Relaxed structures from a DFT study of these cases:
- H2O adsorbed on a full inhibitor layer of methoxytrimethylsilane (bound by SiMe3(OMe) → SiC4H11O* + ½ H2; 2.7 per nm²) on bare W(110)
- the reaction C4H11OSi* + H2O → SiMe3(OMe) + OH* at a full inhibitor layer of methoxytrimethylsilane (bound by SiMe3(OMe) → SiC4H11O* + ½ H2; 2.7 per nm²) on bare W(110)

They can include metastable forms and reference structures, such as a clean host or a free molecule. Learned potentials proposed many of the starting structures, and made any amorphous part.

A slab (C16H44O4Si4W84), relaxed in r2SCAN+rVV10 with the first 42 atoms held:
152
Lattice="12.9382 0 0 -5.9863 11.47 0 0 0 27.5" pbc="T T F"
W 3.862 0.273 6
W 11.586 0.819 6
W 6.373 1.365 6
W 1.159 1.912 6
W 8.883 2.458 6
W 3.669 3.004 6
W -1.545 3.55 6
W 6.179 4.096 6
W 0.965 4.643 6
W 8.69 5.189 6
W 3.476 5.735 6
W -1.738 6.281 6
W 5.986 6.827 6
W 0.772 7.374 6
W 8.497 7.92 6
W 3.283 8.466 6
W -1.931 9.012 6
W 5.793 9.558 6
W 0.579 10.104 6
W -4.635 10.651 6
W 3.09 11.197 6
W 0 0 8.235
W 7.724 0.546 8.235
W 2.51 1.092 8.235
W 10.235 1.639 8.235
W 5.021 2.185 8.235
W -0.193 2.731 8.235
W 7.531 3.277 8.235
W 2.317 3.823 8.235
W 10.042 4.37 8.235
W 4.828 4.916 8.235
W -0.386 5.462 8.235
W 7.338 6.008 8.235
W 2.124 6.554 8.235
W -3.09 7.101 8.235
W 4.635 7.647 8.235
W -0.579 8.193 8.235
W 7.145 8.739 8.235
W 1.931 9.285 8.235
W -3.283 9.832 8.235
W 4.441 10.378 8.235
W -0.772 10.924 8.235
W 3.869 0.281 10.472
W 11.587 0.807 10.455
W 6.375 1.374 10.479
W 1.156 1.911 10.478
W 8.885 2.453 10.477
W 3.676 3.017 10.479
W -1.551 3.538 10.465
W 6.176 4.121 10.481
W 0.971 4.64 10.46
W 8.68 5.177 10.495
W 3.465 5.732 10.468
W -1.733 6.288 10.464
W 5.989 6.831 10.488
W 0.769 7.376 10.453
W 8.493 7.908 10.477
W 3.293 8.473 10.461
W -1.922 9.022 10.481
W 5.802 9.565 10.494
W 0.575 10.101 10.471
W -4.64 10.64 10.468
W 3.096 11.199 10.471
W 7.667 0.491 12.649
W 2.496 1.12 12.584
W 10.258 1.604 12.625
W -0.23 2.704 12.612
W -0.365 5.475 12.573
W 2.156 6.565 12.595
W -3.065 7.122 12.595
W 4.63 7.612 12.616
W 1.925 9.275 12.583
W -3.244 9.798 12.621
W 4.981 2.203 12.663
W 7.63 3.262 12.712
W 2.253 3.832 12.708
W 10.116 4.426 12.685
W 4.834 4.903 12.674
W -0.548 8.154 12.718
W 7.123 8.756 12.682
W 4.396 10.345 12.699
W -0.813 10.975 12.704
W -5.982 11.467 12.708
W 7.363 6.04 12.775
C 8.609 1.809 14.114
H 7.896 0.982 14.533
C 4.925 3.682 14.586
H -3.021 9.86 14.647
C -2.115 10.551 14.585
H 5.086 2.555 14.692
H -2.083 4.791 14.73
H 7.094 9.169 14.733
C 7.079 10.306 14.667
Si 8.248 4.238 14.947
H 3.533 0.032 15.028
H 9.215 1.969 15.013
O 2.15 3.923 14.994
H 5.845 4.088 15.009
O 7.527 5.821 14.955
O -0.31 8.404 15.016
O 4.303 10.285 14.976
H 0.107 3.952 15.141
H 2.265 10.085 15.096
H -4.909 10.602 15.13
H 1.228 7.076 15.313
C 10.059 4.531 15.469
H 11.61 1.659 15.625
C 0.965 3.603 15.727
C 3.147 9.87 15.71
Si 3.62 4.005 15.829
H 3.873 6.445 15.827
H -0.375 6.499 15.837
C 0.292 7.365 15.799
H 8.319 7.542 15.767
Si -1.118 9.65 15.843
Si 5.709 10.667 15.843
H 0.894 2.522 15.857
H 3.199 8.798 15.918
H 10.44 3.67 16.023
C 7.538 6.803 15.973
H 6.569 7.302 15.968
H 10.039 5.4 16.14
H 0.615 11.407 16.079
H 6.967 2.591 16.381
C 11.56 0.951 16.456
C 7.551 3.492 16.573
C 3.77 5.69 16.613
H -2.711 7.934 16.641
H 3.073 10.437 16.643
H 3.353 1.705 16.703
H 0.974 4.106 16.701
H 0.497 7.724 16.813
C 0.056 10.767 16.762
H 7.712 6.334 16.946
H 10.61 1.09 16.984
H 6.904 4.198 17.101
C -2.191 8.775 17.106
H -0.576 1.176 17.165
C 3.568 2.68 17.152
H 2.901 5.938 17.228
H 5.364 8.555 17.157
H 8.366 3.223 17.251
H 4.655 5.735 17.256
C 5.713 9.568 17.368
H 0.758 10.217 17.394
H -0.537 11.41 17.421
H -2.949 9.46 17.497
H 4.549 2.613 17.631
H 6.73 9.491 17.764
H 2.828 2.866 17.934
H -1.624 8.391 17.958
H 5.083 9.975 18.165

A slab (C16H46O5Si4W84), relaxed in r2SCAN+rVV10 with the first 42 atoms held:
155
Lattice="12.9382 0 0 -5.9863 11.47 0 0 0 27.5" pbc="T T F"
W 3.862 0.273 6
W 11.586 0.819 6
W 6.373 1.365 6
W 1.159 1.912 6
W 8.883 2.458 6
W 3.669 3.004 6
W -1.545 3.55 6
W 6.179 4.096 6
W 0.965 4.643 6
W 8.69 5.189 6
W 3.476 5.735 6
W -1.738 6.281 6
W 5.986 6.827 6
W 0.772 7.374 6
W 8.497 7.92 6
W 3.283 8.466 6
W -1.931 9.012 6
W 5.793 9.558 6
W 0.579 10.104 6
W -4.635 10.651 6
W 3.09 11.197 6
W 0 0 8.235
W 7.724 0.546 8.235
W 2.51 1.092 8.235
W 10.235 1.639 8.235
W 5.021 2.185 8.235
W -0.193 2.731 8.235
W 7.531 3.277 8.235
W 2.317 3.823 8.235
W 10.042 4.37 8.235
W 4.828 4.916 8.235
W -0.386 5.462 8.235
W 7.338 6.008 8.235
W 2.124 6.554 8.235
W -3.09 7.101 8.235
W 4.635 7.647 8.235
W -0.579 8.193 8.235
W 7.145 8.739 8.235
W 1.931 9.285 8.235
W -3.283 9.832 8.235
W 4.441 10.378 8.235
W -0.772 10.924 8.235
W 3.87 0.284 10.473
W 11.588 0.806 10.451
W 6.377 1.375 10.478
W 1.156 1.911 10.478
W 8.885 2.454 10.477
W 3.673 3.017 10.477
W -1.551 3.539 10.467
W 6.175 4.117 10.473
W 0.971 4.641 10.46
W 8.679 5.174 10.493
W 3.47 5.742 10.475
W -1.733 6.286 10.468
W 5.988 6.828 10.494
W 0.768 7.377 10.455
W 8.497 7.907 10.464
W 3.292 8.472 10.468
W -1.919 9.02 10.475
W 5.793 9.555 10.499
W 0.577 10.1 10.472
W -4.64 10.643 10.461
W 3.096 11.198 10.472
W 7.665 0.494 12.648
W 2.502 1.106 12.586
W 10.25 1.608 12.628
W -0.237 2.699 12.604
W -0.367 5.478 12.584
W 2.134 6.563 12.593
W -3.062 7.121 12.592
W 7.154 8.761 12.646
W 1.916 9.277 12.593
W -3.245 9.794 12.607
W 4.987 2.208 12.675
W 7.605 3.264 12.713
W 2.255 3.84 12.709
W 10.116 4.422 12.692
W 4.83 4.877 12.665
W 7.375 6.027 12.739
W 4.64 7.603 12.698
W -0.559 8.165 12.722
W 4.392 10.35 12.691
W -0.811 10.979 12.692
W -5.983 11.468 12.7
C 8.611 1.821 14.112
H 7.904 0.974 14.513
C -2.186 10.608 14.546
C 4.833 3.688 14.636
H -3.011 9.824 14.637
C 7.086 10.29 14.645
H 5.185 2.6 14.702
H -2.077 4.677 14.69
H 7.09 9.149 14.687
Si 8.201 4.281 14.931
H 3.371 0.066 14.962
H 9.165 1.994 15.04
O 2.054 3.689 14.974
O 7.521 5.914 15.039
H 5.652 6.79 14.966
O 4.882 7.392 15.017
O 4.317 10.282 14.973
H 5.696 4.196 15.077
H 4.118 6.795 15.103
O -0.396 8.495 15.063
H 2.28 10.071 15.082
H -4.9 10.565 15.115
H 0.179 2.886 15.219
H 0.942 6.977 15.334
C 10.041 4.47 15.427
H 0.287 4.656 15.42
H 9.035 7.255 15.483
H 11.469 1.612 15.602
C 0.786 3.706 15.624
C 3.153 9.962 15.735
Si -1.129 9.819 15.835
Si 5.73 10.645 15.838
H 6.638 0.083 15.931
Si 3.478 3.751 15.872
C 8.1 6.876 15.913
C 0.147 7.469 15.9
H 10.36 3.566 15.953
H 7.414 7.715 16.029
H 10.121 5.313 16.12
H -0.629 6.737 16.145
H 3.219 8.937 16.109
C 11.587 0.93 16.446
H 6.907 2.66 16.394
H 2.844 6.116 16.427
H 3.489 1.354 16.523
C 7.511 3.551 16.57
H 3.048 10.661 16.57
H 0.907 3.559 16.703
C 0.103 10.948 16.653
H 0.554 7.899 16.822
C 3.389 5.307 16.922
H 8.28 6.425 16.895
H -2.799 8.29 16.898
H -0.452 1.214 17.001
H 10.733 1.042 17.121
C 3.488 2.306 17.058
H 6.888 4.28 17.098
H 5.577 8.514 17.143
H 8.329 3.271 17.24
H 4.379 5.68 17.199
C -2.162 9.109 17.232
H 5.542 0.149 17.322
H 0.814 10.392 17.27
C 5.764 9.564 17.372
H -2.813 9.894 17.629
H 2.636 2.312 17.742
H 4.397 2.349 17.667
H 6.75 9.639 17.842
H 2.857 5.093 17.853
H -1.55 8.745 18.062
H 5.029 9.886 18.114

A slab (C16H46O5Si4W84), relaxed in r2SCAN+rVV10 with the first 42 atoms held:
155
Lattice="12.9382 0 0 -5.9863 11.47 0 0 0 27.5" pbc="T T F"
W 3.862 0.273 6
W 11.586 0.819 6
W 6.373 1.365 6
W 1.159 1.912 6
W 8.883 2.458 6
W 3.669 3.004 6
W -1.545 3.55 6
W 6.179 4.096 6
W 0.965 4.643 6
W 8.69 5.189 6
W 3.476 5.735 6
W -1.738 6.281 6
W 5.986 6.827 6
W 0.772 7.374 6
W 8.497 7.92 6
W 3.283 8.466 6
W -1.931 9.012 6
W 5.793 9.558 6
W 0.579 10.104 6
W -4.635 10.651 6
W 3.09 11.197 6
W 0 0 8.235
W 7.724 0.546 8.235
W 2.51 1.092 8.235
W 10.235 1.639 8.235
W 5.021 2.185 8.235
W -0.193 2.731 8.235
W 7.531 3.277 8.235
W 2.317 3.823 8.235
W 10.042 4.37 8.235
W 4.828 4.916 8.235
W -0.386 5.462 8.235
W 7.338 6.008 8.235
W 2.124 6.554 8.235
W -3.09 7.101 8.235
W 4.635 7.647 8.235
W -0.579 8.193 8.235
W 7.145 8.739 8.235
W 1.931 9.285 8.235
W -3.283 9.832 8.235
W 4.441 10.378 8.235
W -0.772 10.924 8.235
W 11.579 0.807 10.446
W 3.866 0.282 10.48
W 6.374 1.375 10.479
W 1.151 1.908 10.477
W 8.882 2.456 10.481
W 3.67 3.01 10.487
W -1.551 3.538 10.464
W 6.176 4.121 10.483
W 0.97 4.641 10.457
W 8.679 5.177 10.496
W 3.472 5.739 10.46
W -1.733 6.286 10.464
W 5.991 6.828 10.487
W 0.769 7.379 10.453
W 8.495 7.911 10.476
W 3.295 8.474 10.459
W -1.922 9.024 10.487
W 5.802 9.561 10.486
W 0.574 10.102 10.471
W -4.632 10.65 10.478
W 3.092 11.199 10.469
W 10.253 1.601 12.623
W 4.981 2.195 12.648
W -0.238 2.707 12.608
W -0.359 5.464 12.579
W 2.166 6.571 12.589
W -3.057 7.116 12.594
W 4.639 7.615 12.615
W 1.931 9.277 12.589
W -3.228 9.795 12.637
W 7.668 0.487 12.651
W 2.47 1.14 12.662
W 7.63 3.267 12.725
W 2.256 3.863 12.657
W 10.117 4.425 12.692
W 4.84 4.9 12.678
W -0.531 8.135 12.707
W 7.123 8.746 12.669
W 4.395 10.341 12.7
W -0.803 10.967 12.712
W 6.918 11.461 12.675
W 7.369 6.035 12.776
C 8.606 1.806 14.117
H 7.892 0.974 14.53
C 4.953 3.645 14.584
C 7.129 10.276 14.624
C -1.974 10.448 14.608
H 1.158 1.184 14.749
H 4.844 2.512 14.691
H -2.034 4.768 14.701
H 7.024 9.14 14.684
H -2.92 9.815 14.665
Si 8.278 4.262 14.948
O 2.113 1.244 15
H 9.208 1.963 15.021
H 5.941 3.837 15.004
O 7.552 5.842 14.97
O -0.154 8.352 15.009
O 4.358 10.346 14.985
H 2.247 2.213 15.088
H 2.322 10.173 15.121
H -4.843 10.47 15.105
H -2.256 11.402 15.061
O 2.256 3.926 15.198
H 1.271 6.895 15.225
H 0.238 4.233 15.351
C 10.102 4.529 15.442
H 11.768 1.699 15.622
H 3.92 6.647 15.591
H 8.541 7.518 15.656
C 0.404 7.282 15.769
C 3.199 10.006 15.754
Si 5.79 10.693 15.823
Si 3.786 4.196 15.889
H -0.336 6.485 15.881
C 7.722 6.852 15.946
Si -1.004 9.545 15.863
H 10.466 3.657 15.992
C 1.087 4.066 16.02
H 6.8 7.431 15.995
H 10.107 5.396 16.114
H 3.243 8.956 16.055
H 0.638 11.379 16.153
C 11.741 0.98 16.445
C 3.986 5.962 16.441
H 7.045 2.624 16.452
H 0.925 3.154 16.599
C 7.619 3.54 16.602
H -2.528 7.749 16.639
H 3.13 10.652 16.634
H 1.199 4.911 16.704
H 0.719 7.641 16.756
C 0.128 10.678 16.816
H 4.977 6.072 16.893
H 7.927 6.401 16.923
H 10.839 1.157 17.041
H -0.337 1.154 17.1
H 3.653 2.049 17.136
H 6.972 4.256 17.116
C -2.055 8.615 17.107
H 5.437 8.586 17.133
H 3.249 6.245 17.199
H 8.448 3.306 17.277
C 5.783 9.598 17.349
C 3.842 3.093 17.404
H 0.873 10.142 17.409
H -2.85 9.264 17.486
H -0.484 11.258 17.515
H 6.796 9.523 17.755
H 4.832 3.141 17.866
H -1.479 8.262 17.966
H 5.145 10.004 18.139
H 3.111 3.385 18.163

A slab (C16H44O4Si4W84), relaxed in r2SCAN+rVV10 with the first 42 atoms held:
152
Lattice="12.9382 0 0 -5.9863 11.47 0 0 0 27.5" pbc="T T F"
W 3.862 0.273 6
W 11.586 0.819 6
W 6.373 1.365 6
W 1.159 1.912 6
W 8.883 2.458 6
W 3.669 3.004 6
W -1.545 3.55 6
W 6.179 4.096 6
W 0.965 4.643 6
W 8.69 5.189 6
W 3.476 5.735 6
W -1.738 6.281 6
W 5.986 6.827 6
W 0.772 7.374 6
W 8.497 7.92 6
W 3.283 8.466 6
W -1.931 9.012 6
W 5.793 9.558 6
W 0.579 10.104 6
W -4.635 10.651 6
W 3.09 11.197 6
W 0 0 8.235
W 7.724 0.546 8.235
W 2.51 1.092 8.235
W 10.235 1.639 8.235
W 5.021 2.185 8.235
W -0.193 2.731 8.235
W 7.531 3.277 8.235
W 2.317 3.823 8.235
W 10.042 4.37 8.235
W 4.828 4.916 8.235
W -0.386 5.462 8.235
W 7.338 6.008 8.235
W 2.124 6.554 8.235
W -3.09 7.101 8.235
W 4.635 7.647 8.235
W -0.579 8.193 8.235
W 7.145 8.739 8.235
W 1.931 9.285 8.235
W -3.283 9.832 8.235
W 4.441 10.378 8.235
W -0.772 10.924 8.235
W 3.879 0.293 10.481
W 11.584 0.81 10.458
W 6.378 1.375 10.48
W 1.156 1.914 10.479
W 8.88 2.456 10.482
W 3.667 3.013 10.461
W -1.552 3.537 10.469
W 6.17 4.103 10.478
W 0.97 4.643 10.461
W 8.675 5.173 10.498
W 3.47 5.724 10.47
W -1.737 6.285 10.47
W 5.997 6.84 10.476
W 0.77 7.373 10.456
W 8.495 7.905 10.477
W 3.295 8.473 10.463
W -1.92 9.019 10.475
W 5.803 9.568 10.491
W 0.579 10.099 10.465
W -4.637 10.644 10.46
W 3.096 11.199 10.473
W 7.674 0.492 12.642
W 2.491 1.107 12.558
W 10.242 1.616 12.63
W -0.228 2.705 12.602
W 4.828 4.924 12.586
W -0.356 5.467 12.583
W 2.147 6.56 12.603
W -3.053 7.125 12.596
W 4.628 7.629 12.616
W 1.926 9.27 12.584
W -3.251 9.792 12.609
W 0.001 -0.001 12.709
W 7.561 3.277 12.741
W 2.31 3.844 12.731
W 10.113 4.414 12.683
W -0.547 8.147 12.723
W 7.127 8.773 12.669
W 4.398 10.347 12.698
W -0.797 10.943 12.675
W 4.98 2.233 12.802
W 7.341 6.041 12.774
C 8.568 1.819 14.12
H 7.877 0.98 14.544
C -2.11 10.589 14.549
H -3.052 9.95 14.616
H -2.023 4.586 14.693
H 7.06 9.178 14.717
C 7.058 10.315 14.664
Si 8.225 4.355 14.931
O 7.724 6.028 14.931
H 3.57 0.083 14.975
H 9.179 2.003 15.008
C 4.861 2.314 15.01
O 2.207 3.616 14.957
O -0.349 8.401 15.019
O 4.288 10.268 14.98
H 2.26 9.982 15.097
H -4.928 10.594 15.134
H 5.708 2.989 15.173
H 0.502 4.728 15.221
H 5.166 1.351 15.431
H 0.282 2.965 15.359
C 10.072 4.486 15.424
H 1.112 6.999 15.35
H 11.473 1.643 15.587
C 0.941 3.808 15.603
C 3.155 9.763 15.693
H 6.075 6.935 15.756
C 0.204 7.363 15.838
H 3.248 8.682 15.827
Si -1.191 9.633 15.83
Si 5.69 10.672 15.846
H -0.516 6.546 15.928
Si 3.457 2.988 15.961
H 10.345 3.626 16.042
H -2.804 5.395 16.032
C 7.137 6.787 15.976
H 7.632 7.758 16.023
H 0.651 11.252 16.199
H 1.987 1.022 16.369
C 11.525 0.959 16.437
H 4.387 5.223 16.399
H -2.987 8.048 16.383
C 7.535 3.764 16.6
H 7.585 2.676 16.672
H 1.065 3.87 16.688
H 3.065 10.267 16.66
H 6.498 4.056 16.76
H 0.446 7.753 16.832
C 0.008 10.645 16.838
H 7.258 6.276 16.932
H 10.623 1.079 17.046
C 2.612 1.664 16.998
C 3.887 4.472 17.019
C -2.386 8.751 16.97
H -0.556 1.237 17.058
H 5.48 8.547 17.168
H 8.136 4.184 17.414
H 2.997 4.94 17.448
H -3.071 9.472 17.428
C 5.728 9.588 17.379
H 3.363 1.03 17.476
H 0.641 10.016 17.471
H -0.542 11.318 17.501
H 1.979 2.076 17.787
H 4.554 4.209 17.843
H -1.901 8.196 17.776
H 6.735 9.606 17.807
H 5.043 9.945 18.152

A slab (C12H34O4Si3W84), relaxed in r2SCAN+rVV10 with the first 42 atoms held:
137
Lattice="12.9382 0 0 -5.9863 11.47 0 0 0 27.5" pbc="T T F"
W 3.862 0.273 6
W 11.586 0.819 6
W 6.373 1.365 6
W 1.159 1.912 6
W 8.883 2.458 6
W 3.669 3.004 6
W -1.545 3.55 6
W 6.179 4.096 6
W 0.965 4.643 6
W 8.69 5.189 6
W 3.476 5.735 6
W -1.738 6.281 6
W 5.986 6.827 6
W 0.772 7.374 6
W 8.497 7.92 6
W 3.283 8.466 6
W -1.931 9.012 6
W 5.793 9.558 6
W 0.579 10.104 6
W -4.635 10.651 6
W 3.09 11.197 6
W 0 0 8.235
W 7.724 0.546 8.235
W 2.51 1.092 8.235
W 10.235 1.639 8.235
W 5.021 2.185 8.235
W -0.193 2.731 8.235
W 7.531 3.277 8.235
W 2.317 3.823 8.235
W 10.042 4.37 8.235
W 4.828 4.916 8.235
W -0.386 5.462 8.235
W 7.338 6.008 8.235
W 2.124 6.554 8.235
W -3.09 7.101 8.235
W 4.635 7.647 8.235
W -0.579 8.193 8.235
W 7.145 8.739 8.235
W 1.931 9.285 8.235
W -3.283 9.832 8.235
W 4.441 10.378 8.235
W -0.772 10.924 8.235
W 3.867 0.279 10.472
W 11.589 0.813 10.46
W 6.377 1.382 10.471
W 1.15 1.903 10.484
W 8.887 2.45 10.469
W 3.677 3.006 10.468
W -1.549 3.543 10.473
W 6.173 4.129 10.468
W 0.968 4.635 10.457
W 8.683 5.174 10.493
W 3.476 5.745 10.482
W -1.732 6.284 10.472
W 5.989 6.837 10.51
W 0.771 7.369 10.47
W 8.49 7.908 10.454
W 3.293 8.48 10.469
W -1.916 9.015 10.47
W 5.794 9.563 10.493
W 0.58 10.097 10.463
W -4.634 10.656 10.473
W 3.097 11.201 10.469
W 7.666 0.503 12.635
W 10.253 1.642 12.626
W 5.021 2.245 12.622
W -0.193 2.71 12.643
W 2.315 3.826 12.619
W -0.376 5.447 12.621
W 2.085 6.555 12.601
W -3.059 7.109 12.601
W 1.913 9.266 12.589
W -3.277 9.777 12.571
W 12.931 0.007 12.705
W 2.54 1.11 12.667
W 7.547 3.279 12.721
W 10.115 4.399 12.664
W 4.768 4.903 12.675
W 7.442 6.056 12.731
W 4.644 7.657 12.697
W -0.579 8.191 12.738
W 7.125 8.776 12.671
W 4.386 10.333 12.703
W -0.798 10.968 12.653
C 8.596 1.853 14.097
O 4.741 6.256 14.32
C -2.309 10.813 14.406
H 7.921 0.981 14.495
H -3.119 10.013 14.559
C 7.079 10.331 14.642
H 7.022 9.193 14.703
H 3.235 0.272 14.847
H 5.597 6.277 14.782
H 9.154 2.042 15.02
Si 7.908 4.259 14.995
O 7.39 5.95 14.974
O -0.576 8.614 15.035
O 4.298 10.376 14.978
H 10.488 4.083 15.099
H 2.279 10.039 15.113
H -4.908 10.58 15.127
H 0.941 7.32 15.549
H 11.624 1.755 15.572
H 8.826 7.304 15.582
C 3.183 9.833 15.697
Si -1.255 10.013 15.73
H 6.667 0.1 15.81
C 9.649 4.343 15.77
H 3.304 8.754 15.816
Si 5.725 10.757 15.821
H -0.7 6.723 15.879
C 7.865 6.903 15.92
C -0.049 7.599 15.914
H 7.146 7.718 15.982
H 5.742 3.649 16.065
H 9.879 5.337 16.158
C 11.669 1.05 16.405
C 6.79 3.61 16.371
C 0.005 11.115 16.532
H 7.034 2.571 16.602
H 9.719 3.636 16.605
H 3.092 10.321 16.671
H -3.074 8.65 16.759
H 7.966 6.434 16.902
H 0.019 7.978 16.937
H 5.454 0.451 17.042
H -0.365 1.271 16.98
H 10.81 1.219 17.063
H 5.471 8.626 17.124
C -2.388 9.426 17.104
H 6.909 4.196 17.29
C 5.743 9.661 17.347
H 0.586 10.579 17.288
H -2.991 10.272 17.449
H 6.751 9.652 17.773
H -1.847 9.04 17.971
H 5.067 10.021 18.126
